Relaxed surfaces of InGa3S5 (P1)

Miller indices refer to the conventional cell with roughly a = 6.4 Å, b = 8.2 Å, c = 10.4 Å, alpha = 71.6°, beta = 114.1°, gamma = 75.0°. A slab's termination, or an adsorbate's site, needn't be the most stable one. Unless it was free, the lattice is the bulk crystal's, which may come from another functional.

A (11-1) slab (18 Ga, 6 In and 30 S atoms), relaxed in r2SCAN+rVV10 with the first 30 atoms held:
54
Lattice="8.9613 0 0 3.0765 9.2258 0 0 0 31.5852" pbc="T T F"
S 3.004 7.732 11.978
Ga 9.737 7.67 12.091
In 9.343 1.505 12.243
S 3.057 3.927 12.568
S 3.056 0.517 13.033
Ga 3.663 5.994 13.198
S 5.99 5.881 13.325
In 5.178 2.338 13.914
Ga 6.696 7.898 14.155
S 8.991 7.852 14.269
S 8.867 4.114 14.66
S 8.812 0.701 15.004
S 3.055 6.11 15.446
Ga 9.67 6.003 15.495
Ga 9.782 2.516 15.948
S 3.084 2.62 16.082
Ga 3.681 8.204 16.161
S 5.973 7.931 16.344
S 5.894 0.82 17.051
Ga 3.666 0.757 17.164
In 6.348 3.818 17.316
S 9.023 6.24 17.641
S 9.023 2.83 18.106
Ga 9.63 8.307 18.271
S 2.996 8.194 18.398
In 2.184 4.651 18.987
Ga 0.625 0.985 19.228
S 2.92 0.94 19.342
S 5.873 6.427 19.733
S 5.817 3.014 20.077
In 8.844 7.466 8.737
S 2.941 1.886 9.641
S 6.095 7.586 9.82
S 6.116 3.952 10.093
Ga 4.097 3.439 10.654
Ga 3.802 0.19 10.852
S 6.072 0.305 10.962
S 9.026 5.748 11.13
Ga 6.769 5.86 11.091
Ga 6.66 8.311 20.538
S 9.025 8.418 20.539
Ga 6.669 4.854 21.069
Ga 6.648 1.276 21.156
S 8.954 4.92 21.258
S 8.912 1.047 21.456
Ga 9.598 3.086 22.416
S 2.858 3.408 22.572
S 6.054 8.626 22.712
Ga 3.686 1.453 22.823
S 5.913 5.196 23.274
S 5.889 1.3 23.448
In 8.536 6.522 23.666
Ga 6.799 3.319 23.884
S 8.842 3.128 24.575

A (011) slab (12 Ga, 4 In and 20 S atoms), relaxed in r2SCAN+rVV10 with the first 16 atoms held:
36
Lattice="6.3288 0 0 0.1724 9.0468 0 0 0 27.2299" pbc="T T F"
Ga 3.053 2.247 10.773
S 5.167 3.021 10.893
Ga 1.074 8.173 10.864
S 3.24 8.975 10.882
S 1.164 5.956 11.094
In 4.661 5.678 12.128
Ga 6.139 1.97 12.621
S 1.943 2.908 12.735
S 6.282 8.795 12.689
Ga 2.985 1.889 14.514
S 5.099 2.892 14.495
S 3.216 8.728 14.511
In 1.046 6.777 14.689
Ga 6.168 2.021 16.327
S 1.948 2.952 16.289
S 4.162 5.927 16.253
S 3.261 8.951 7.052
S 1.072 5.792 7.172
Ga 1.414 7.896 7.525
In 5.397 3.398 7.935
S 6.197 0.02 8.92
S 2.117 3.001 8.896
Ga 4.225 8.157 8.925
Ga 2.111 5.238 9.156
S 4.293 5.927 9.202
Ga 4.159 8.152 16.506
S 6.368 8.845 16.501
Ga 2.997 2.054 18.233
S 5.156 2.881 18.177
Ga 5.109 5.237 18.176
S 0.903 6.043 18.191
S 3.244 8.894 18.426
In 0.414 8.653 19.434
Ga 2.234 4.889 19.519
S 1.869 2.787 20.009
S 4.126 5.811 20.111

A (11-2) slab (18 Ga, 6 In and 30 S atoms), relaxed in r2SCAN+rVV10 with the first 26 atoms held:
54
Lattice="8.9613 0 0 0.0818 12.6048 0 0 0 25.6642" pbc="T T F"
Ga 3.663 7.291 10.812
Ga 6.696 9.42 10.923
S 2.927 11.618 10.883
Ga 3.816 1.055 11.017
S 5.99 7.239 10.975
S 8.991 9.424 11.045
S 6.078 1.204 11.098
S 3.057 5.146 11.068
In 0.382 2.798 11.745
Ga 3.681 10.508 12.636
S 8.97 12.551 12.71
S 3.055 8.302 12.825
Ga 6.743 12.539 12.838
S 3.056 2.211 12.866
In 5.178 4.233 12.94
S 8.867 6.159 12.908
Ga 0.709 8.224 12.912
S 5.973 10.331 12.914
Ga 0.668 11.451 14.525
Ga 3.619 0.974 14.636
S 8.812 3.173 14.596
Ga 0.821 5.214 14.73
S 2.996 11.399 14.688
S 5.914 0.978 14.758
S 3.084 5.363 14.811
S 0.062 9.305 14.781
S 5.952 7.634 7.076
S 0.273 9.77 7.458
Ga 7.112 9.326 7.692
In 3.467 10.939 8.137
S 5.912 4.286 8.472
Ga 6.702 6.367 8.825
S 8.912 6.149 9.047
S 2.985 8.272 8.951
Ga 0.74 8.2 9.079
S 2.973 2.049 9.183
S 6.205 10.77 9.185
Ga 4.027 3.972 9.457
In 8.917 12.255 9.589
In 6.331 8.231 15.246
Ga 0.671 1.979 16.28
In 2.708 7.848 16.49
S 9.01 12.428 16.513
S 2.947 1.928 16.615
S 5.917 4.51 16.649
S 0.056 6.409 16.61
Ga 6.601 12.245 16.645
Ga 3.697 4.178 16.651
S 5.892 10.224 16.867
Ga 6.666 2.799 17.712
Ga 0.875 4.911 17.941
S 8.891 2.907 18.35
S 5.904 0.919 18.419
S 2.936 5.068 18.604

A (010) slab (12 Ga, 4 In and 20 S atoms), relaxed in r2SCAN+rVV10 with the first 14 atoms held:
36
Lattice="6.3288 0 0 -1.916 9.5346 0 0 0 27.4928" pbc="T T F"
S 3.488 7.091 11.188
Ga 2.163 0.551 11.515
In 0.656 6.118 11.637
S 4.272 1.177 12.207
Ga 3.399 8.687 12.744
S -0.764 9.187 13.372
In 3.37 4.854 14.12
S 2.277 7.683 14.391
S 0.158 3.109 14.469
Ga 1.137 1.22 15.084
S -0.788 6.24 15.506
S 3.25 1.623 15.756
Ga 2.307 9.158 16.054
Ga 0.173 4.364 16.333
S 2.157 2.203 7.086
In 1.007 9.195 7.051
S 4.281 6.753 7.565
S 5.326 0.479 8.546
Ga -0.964 5.177 8.567
Ga 2.101 3.255 8.921
S 1.189 5.366 8.875
Ga 4.359 8.147 9.346
S 4.219 3.81 9.95
S 0.247 8.493 9.961
Ga 5.368 1.851 10.255
S 1.133 2.517 10.991
S 0.028 0.155 16.875
S 2.366 4.761 16.922
Ga -0.816 7.692 17.169
S 1.29 8.296 17.977
S 5.54 3.363 18.205
In 2.686 2.381 18.506
Ga 2.335 6.304 18.542
S 4.474 6.964 19.187
Ga -0.475 5.163 19.381
S 1.356 5.612 20.465
